Relaxed structures: Immm CsS(011) on Pnma YScO3(001)

3 cells of CsS(011) on 2 of YScO3(001), with [3-11] along [110]; the film is strained by +2.5% and −0.8% in the plane and −0.3% along its normal. The learned potential PET-MAD placed the film on the substrate, for up to three pairs of terminations. DFT then relaxed up to 6 Å on each side of the interface, with the rest of the substrate held and the rest of the film rigid, and the same atoms of each slab alone.

The interface (24 Cs, 84 O, 24 S, 28 Sc and 28 Y atoms), relaxed in r2SCAN+rVV10:
188
Lattice="5.7148 7.8883 0 -5.7148 7.8883 0 0 0 53.76" pbc="T T F"
O 2.09 3.762 7.361
O -3.622 8.069 7.365
O 2.092 8.069 7.365
O 2.09 11.65 7.361
O 0.326 5.915 7.63
O 0.326 13.804 7.63
Sc 0.224 3.983 8.146
Y -3.105 5.919 8.133
Y 2.609 5.918 8.133
Y -2.638 9.862 8.101
Y 3.076 9.862 8.101
Sc 0.224 11.872 8.146
Sc -5.49 7.848 8.151
Sc 0.224 7.848 8.151
O -0.369 1.972 8.397
O -0.369 9.86 8.397
O -1.653 4.486 9.218
O -1.648 7.343 9.22
O 4.067 7.343 9.22
O -1.653 12.374 9.218
O 1.082 4.363 9.908
O -4.629 7.458 9.908
O 1.086 7.458 9.908
O 1.082 12.252 9.908
O -3.183 9.86 10.176
O 2.532 9.86 10.176
Y -0.357 5.912 10.686
Y -0.357 13.8 10.686
Sc -2.815 3.961 10.853
Sc -2.813 7.87 10.853
Sc 2.902 7.87 10.853
Sc -2.815 11.849 10.853
Y 0.382 1.973 10.963
Y 0.382 9.862 10.963
O -2.518 5.916 11.554
O 3.196 5.916 11.554
O -1.103 3.376 11.892
O -1.103 8.46 11.893
O 4.611 8.46 11.893
O -1.103 11.264 11.892
O 1.756 3.413 12.525
O -3.959 8.42 12.525
O 1.756 8.42 12.525
O 1.756 11.301 12.525
O 0.326 5.916 12.848
O 0.326 13.805 12.848
Y -2.494 9.86 13.448
Y 3.221 9.86 13.448
Sc 0 0 13.55
Sc 0 3.944 13.55
Sc 0 7.888 13.55
Sc 0 11.832 13.55
Y -3.221 5.916 13.653
Y 2.494 5.916 13.653
O -0.326 1.972 14.253
O -0.326 9.86 14.253
O -1.756 4.476 14.576
O -1.756 7.357 14.576
O 3.959 7.357 14.576
O -1.756 12.364 14.576
O 1.102 4.476 15.234
O -4.613 7.357 15.234
O 1.102 7.357 15.234
O 1.102 12.364 15.234
O -3.183 9.86 15.557
O 2.531 9.86 15.557
Y -0.364 5.916 16.156
Y -0.364 13.805 16.156
Sc -2.857 3.944 16.259
Sc 2.857 3.944 16.259
Sc -2.857 7.888 16.259
Sc 2.857 7.888 16.259
Y 0.364 1.972 16.361
Y 0.364 9.86 16.361
O -2.531 5.916 16.961
O 3.183 5.916 16.961
O -1.102 3.413 17.284
O -1.102 8.42 17.284
O 4.613 8.42 17.284
O -1.102 11.301 17.284
O 1.756 3.413 17.942
O -3.959 8.42 17.942
O 1.756 8.42 17.942
O 1.756 11.301 17.942
O 0.326 5.916 18.265
O 0.326 13.805 18.265
Y -2.494 9.86 18.865
Y 3.221 9.86 18.865
Sc 0 0 18.967
Sc 0 3.944 18.967
Sc 0 7.888 18.967
Sc 0 11.832 18.967
Y -3.221 5.916 19.07
Y 2.494 5.916 19.07
O -0.326 1.972 19.669
O -0.326 9.86 19.669
O -1.756 4.476 19.993
O -1.756 7.357 19.993
O 3.959 7.357 19.993
O -1.756 12.364 19.993
O 1.135 4.509 20.61
O -4.579 7.324 20.61
O 1.104 12.386 20.65
O 1.104 7.335 20.65
O -3.191 9.861 21.036
O 2.584 9.861 20.976
Sc 2.825 3.963 21.615
Y -0.351 5.865 21.616
Sc -2.889 7.87 21.614
Y -0.351 13.857 21.616
Sc 2.851 7.891 21.699
Sc 2.85 11.83 21.698
Y 0.334 1.972 21.825
Y 0.415 9.86 21.769
O 3.177 5.873 22.372
O -2.537 5.96 22.37
O -0.964 3.658 22.509
O 4.751 8.175 22.51
O -1.112 8.433 22.693
O -1.112 11.286 22.692
O 1.638 8.464 23.248
O 1.639 11.258 23.248
O 1.675 3.453 23.384
O -4.038 8.379 23.383
O 0.298 5.918 23.969
Y -2.468 9.86 24.016
O 0.296 13.802 23.964
Sc -0.407 3.91 24.399
Y -3.159 6.264 24.449
Sc -0.083 7.929 24.373
Sc 5.307 7.923 24.402
Sc -0.084 11.793 24.372
Y 2.556 5.571 24.453
Y 2.624 9.862 24.713
O -0.735 1.972 24.89
O 0.21 9.861 25.049
O -2.245 4.34 25.101
O 3.467 7.497 25.102
O -1.916 7.91 25.245
O -1.916 11.812 25.243
S 0.97 5.178 26.928
S -4.762 6.658 26.902
Cs -2.246 9.872 27.361
S 1.309 9.874 27.431
Cs -2.208 4.616 27.835
Cs 3.517 7.259 27.839
S -4.042 7.232 28.825
S 1.711 4.637 28.854
Cs -0.168 7.403 29.352
S 2.134 9.88 29.395
Cs -0.179 12.345 29.353
Cs -0.168 2.001 29.581
Cs 1.846 4.617 32.492
Cs -3.868 7.246 32.492
Cs 1.846 9.876 32.492
S -0.429 1.957 33.035
S -0.429 7.215 33.035
S -0.429 12.474 33.035
S 0.98 2.033 34.602
S 0.98 7.292 34.602
S 0.98 12.551 34.602
Cs -1.3 4.626 35.142
Cs 4.415 7.255 35.142
Cs -1.3 9.885 35.142
Cs 0.761 1.987 38.127
Cs 0.761 7.246 38.127
Cs 0.761 12.505 38.127
S -1.515 4.586 38.67
S 4.2 7.215 38.67
S -1.515 9.845 38.67
S -0.106 4.663 40.237
S -0.106 9.922 40.237
S -0.106 15.181 40.237
Cs 3.329 4.626 40.778
Cs -2.386 7.255 40.778
Cs 3.329 9.885 40.778
Cs -0.353 4.614 43.769
Cs -0.353 9.873 43.769
Cs -0.353 15.132 43.769
S 3.109 4.616 44.264
S -2.606 7.246 44.264
S 3.109 9.875 44.264
S -1.264 1.984 45.903
S -1.264 7.243 45.903
S -1.264 12.502 45.903
Cs 2.246 7.246 46.39
Cs -3.469 9.875 46.39
Cs 2.246 12.505 46.39

The strained slab of Immm CsS(011) alone (24 Cs and 24 S atoms), relaxed in r2SCAN+rVV10:
48
Lattice="5.7148 7.8883 0 -5.7148 7.8883 0 0 0 33.6" pbc="T T F"
Cs -2.723 4.624 7.061
Cs 2.992 7.256 7.065
Cs -2.722 9.885 7.062
S 0.778 4.627 7.53
S -4.935 7.256 7.528
S 0.778 9.886 7.53
S 2.136 4.626 9.153
S -3.578 7.255 9.151
S 2.135 9.887 9.154
Cs -0.112 1.996 9.673
Cs -0.112 7.258 9.675
Cs -0.114 12.518 9.673
Cs 1.937 4.612 12.655
Cs -3.777 7.241 12.655
Cs 1.937 9.871 12.655
S -0.338 1.952 13.199
S -0.338 7.21 13.199
S -0.338 12.469 13.199
S 1.071 2.029 14.765
S 1.071 7.287 14.765
S 1.071 12.546 14.765
Cs -1.209 4.621 15.306
Cs 4.506 7.251 15.306
Cs -1.209 9.88 15.306
Cs 0.852 1.982 18.291
Cs 0.852 7.241 18.291
Cs 0.852 12.5 18.291
S -1.424 4.581 18.834
S 4.291 7.211 18.834
S -1.424 9.84 18.834
S -0.015 4.658 20.401
S -0.015 9.917 20.401
S -0.015 15.176 20.401
Cs -2.295 7.25 20.941
Cs 3.42 9.88 20.941
Cs -2.295 12.509 20.941
Cs -0.262 4.609 23.932
Cs -0.262 9.868 23.932
Cs -0.262 15.127 23.932
S 3.2 4.611 24.428
S -2.515 7.241 24.428
S 3.2 9.87 24.428
S -1.173 1.979 26.066
S -1.173 7.238 26.066
S -1.173 12.497 26.066
Cs 2.337 7.241 26.553
Cs -3.378 9.87 26.553
Cs 2.337 12.5 26.553
